Relaxed structures: Pm-3m KTaO3(110) on Fm-3m CaS(100)

3 cells of KTaO3(110) on 4 of CaS(100), with [1-10] along [001]; the film is strained by +0.9% and −4.8% in the plane and +0.8% along its normal. The learned potential PET-MAD placed the film on the substrate, for up to three pairs of terminations. DFT then relaxed up to 6 Å on each side of the interface, with the rest of the substrate held and the rest of the film rigid, and the same atoms of each slab alone.

The interface (28 Ca, 21 K, 63 O, 28 S and 21 Ta atoms), relaxed in r2SCAN+rVV10:
161
Lattice="4.0193 4.0193 0 -8.0386 8.0386 0 0 0 53.76" pbc="T T F"
S -2.006 2.008 7.41
S -6.026 6.027 7.41
S -2.006 6.027 7.41
S -6.026 10.046 7.41
Ca -4.016 4.017 7.491
Ca 0.003 4.017 7.491
Ca -8.035 8.036 7.491
Ca -4.016 8.036 7.491
Ca -2.007 2.009 10.25
Ca -6.027 6.028 10.25
Ca -2.007 6.028 10.25
Ca -6.027 10.047 10.25
S 0 -0.001 10.285
S -4.019 4.019 10.285
S 0 4.019 10.285
S -4.019 8.038 10.285
Ca 0 0 13.107
S -2.01 2.01 13.107
S 2.01 2.01 13.107
Ca -4.019 4.019 13.107
Ca 0 4.019 13.107
S -6.029 6.029 13.107
S -2.01 6.029 13.107
Ca -4.019 8.039 13.107
S 0 0 15.949
Ca -2.01 2.01 15.949
Ca 2.01 2.01 15.949
S -4.019 4.019 15.949
S 0 4.019 15.949
Ca -6.029 6.029 15.949
Ca -2.01 6.029 15.949
S -4.019 8.039 15.949
Ca 0 0 18.791
S -2.01 2.01 18.791
S 2.01 2.01 18.791
Ca -4.019 4.019 18.791
Ca 0 4.019 18.791
S -6.029 6.029 18.791
S -2.01 6.029 18.791
Ca -4.019 8.039 18.791
S 3.991 4.036 21.628
Ca -6.006 6.051 21.565
S 0.017 8.01 21.628
S -3.996 8.062 21.562
Ca 2.002 2.005 21.667
S -0.006 4.013 21.66
Ca -2.014 6.021 21.667
Ca 2.003 6.022 21.694
S -5.961 6.097 24.25
Ca -3.939 8.118 24.286
Ca -0.004 4.014 24.48
Ca -0.082 8.072 24.468
Ca -3.985 11.976 24.468
S -2.089 6.063 24.653
S -5.994 9.969 24.652
S 1.996 6.015 24.765
O -0.683 8.492 26.635
O -3.566 11.375 26.635
O -0.015 4.002 26.67
K -5.138 6.921 27.357
O -3.352 8.706 27.487
K 0.226 1.631 27.615
K -2.388 4.245 27.612
Ta -1.676 7.767 27.949
Ta -4.291 10.382 27.949
O 2.235 3.511 28.055
Ta 0.784 4.803 28.074
O -0.51 6.253 28.053
O 2.004 6.025 29.201
O -2.925 6.56 29.264
O -5.497 9.134 29.264
O -0.977 8.722 29.369
O -3.334 11.081 29.369
O -0.073 3.946 29.477
O 0.162 1.476 30.699
O -2.543 4.181 30.7
Ta -3.752 5.658 30.733
Ta -6.4 8.306 30.733
Ta -1.165 2.854 30.769
K 2.264 3.547 30.78
K -0.472 6.284 30.781
K -3.123 8.935 30.845
O -5.181 6.877 30.953
O 1.874 5.893 32.148
O -0.133 3.886 32.184
O -2.775 6.557 32.154
O -0.791 8.546 32.194
O -5.501 9.283 32.155
O -3.512 11.266 32.194
K 0.225 1.564 33.601
O 2.234 3.574 33.601
K -2.455 4.244 33.601
Ta 0.895 4.914 33.601
O -0.445 6.253 33.601
K -5.134 6.923 33.601
Ta -1.785 7.593 33.601
O -3.124 8.933 33.601
Ta -4.464 10.273 33.601
O -0.11 3.909 35.019
O 1.9 5.919 35.019
O -2.79 6.588 35.019
O -0.78 8.598 35.019
O -5.469 9.268 35.019
O -3.459 11.278 35.019
O 0.225 1.564 36.438
Ta -1.115 2.904 36.438
K 2.234 3.574 36.438
O -2.455 4.244 36.438
Ta -3.794 5.584 36.438
K -0.445 6.253 36.438
O -5.134 6.923 36.438
Ta -6.474 8.263 36.438
K -3.124 8.933 36.438
O -0.11 3.909 37.857
O 1.9 5.919 37.857
O -2.79 6.588 37.857
O -0.78 8.598 37.857
O -5.469 9.268 37.857
O -3.459 11.278 37.857
K 0.225 1.564 39.276
O 2.234 3.574 39.276
K -2.455 4.244 39.276
Ta 0.895 4.914 39.276
O -0.445 6.253 39.276
K -5.134 6.923 39.276
Ta -1.785 7.593 39.276
O -3.124 8.933 39.276
Ta -4.464 10.273 39.276
O -0.11 3.909 40.694
O 1.9 5.919 40.694
O -2.79 6.588 40.694
O -0.78 8.598 40.694
O -5.469 9.268 40.694
O -3.459 11.278 40.694
O 0.144 1.485 42.09
Ta -1.054 2.968 42.12
K 2.251 3.592 42.09
O -2.536 4.164 42.09
Ta -3.733 5.647 42.12
K -0.428 6.272 42.09
O -5.215 6.844 42.09
Ta -6.413 8.327 42.12
K -3.108 8.951 42.09
O 1.865 5.885 43.52
O -0.815 8.565 43.52
O -3.494 11.245 43.52
O -0.212 3.808 43.604
O -2.892 6.488 43.604
O -5.572 9.168 43.604
Ta 1.002 5.024 44.893
Ta -1.677 7.704 44.893
Ta -4.357 10.383 44.893
O 2.005 3.348 45.066
O -0.674 6.027 45.066
O -3.354 8.707 45.066
K 0.211 1.555 45.523
K -2.468 4.234 45.523
K -5.148 6.914 45.523
O 1.771 5.795 46.315
O -0.909 8.475 46.315
O -3.589 11.154 46.315

The strained slab of Pm-3m KTaO3(110) alone (21 K, 63 O and 21 Ta atoms), relaxed in r2SCAN+rVV10:
105
Lattice="4.0193 4.0193 0 -8.0386 8.0386 0 0 0 33.6" pbc="T T F"
O 1.758 5.778 6.939
O -0.921 8.458 6.939
O -3.601 11.137 6.939
K 0.184 1.524 7.73
K -2.496 4.204 7.73
K -5.175 6.883 7.729
O 1.971 3.311 8.153
O -0.708 5.991 8.154
O -3.388 8.67 8.153
Ta 0.977 4.997 8.344
Ta -1.702 7.676 8.344
Ta -4.382 10.356 8.344
O -0.249 3.77 9.622
O -2.929 6.449 9.622
O -5.608 9.129 9.622
O 1.827 5.846 9.735
O -0.853 8.526 9.735
O -3.532 11.205 9.735
O 0.109 1.449 11.148
Ta -1.077 2.942 11.116
K 2.224 3.563 11.145
O -2.57 4.129 11.148
Ta -3.757 5.621 11.116
K -0.456 6.243 11.145
O -5.25 6.808 11.148
Ta -6.436 8.301 11.116
K -3.135 8.923 11.145
O -0.125 3.894 12.51
O -2.804 6.574 12.51
O -5.484 9.253 12.51
O 1.862 5.881 12.556
O -0.817 8.561 12.556
O -3.497 11.24 12.556
K 0.234 1.573 13.965
O 2.243 3.583 13.965
K -2.446 4.252 13.965
Ta 0.904 4.922 13.965
O -0.436 6.262 13.965
K -5.125 6.932 13.965
Ta -1.776 7.602 13.965
O -3.116 8.942 13.965
Ta -4.455 10.281 13.965
O -0.101 3.917 15.384
O 1.908 5.927 15.384
O -2.781 6.597 15.384
O -0.771 8.607 15.384
O -5.46 9.277 15.384
O -3.451 11.286 15.384
O 0.234 1.573 16.803
Ta -1.106 2.913 16.803
K 2.243 3.583 16.803
O -2.446 4.252 16.803
Ta -3.786 5.592 16.803
K -0.436 6.262 16.803
O -5.125 6.932 16.803
Ta -6.465 8.272 16.803
K -3.116 8.942 16.803
O -0.101 3.917 18.221
O 1.908 5.927 18.221
O -2.781 6.597 18.221
O -0.771 8.607 18.221
O -5.46 9.277 18.221
O -3.451 11.286 18.221
K 0.234 1.573 19.64
O 2.243 3.583 19.64
K -2.446 4.252 19.64
Ta 0.904 4.922 19.64
O -0.436 6.262 19.64
K -5.125 6.932 19.64
Ta -1.776 7.602 19.64
O -3.116 8.942 19.64
Ta -4.455 10.281 19.64
O -0.101 3.917 21.059
O 1.908 5.927 21.059
O -2.781 6.597 21.059
O -0.771 8.607 21.059
O -5.46 9.277 21.059
O -3.451 11.286 21.059
O 0.152 1.494 22.455
Ta -1.045 2.976 22.484
K 2.26 3.601 22.455
O -2.527 4.173 22.455
Ta -3.725 5.656 22.484
K -0.419 6.281 22.455
O -5.207 6.853 22.455
Ta -6.404 8.335 22.484
K -3.099 8.96 22.455
O 1.874 5.894 23.884
O -0.806 8.573 23.884
O -3.485 11.253 23.884
O -0.204 3.817 23.968
O -2.883 6.497 23.968
O -5.563 9.176 23.968
Ta 1.011 5.033 25.258
Ta -1.669 7.712 25.258
Ta -4.348 10.392 25.258
O 2.014 3.356 25.43
O -0.665 6.036 25.43
O -3.345 8.715 25.43
K 0.22 1.564 25.887
K -2.46 4.243 25.887
K -5.139 6.923 25.887
O 1.779 5.804 26.68
O -0.9 8.483 26.68
O -3.58 11.163 26.68
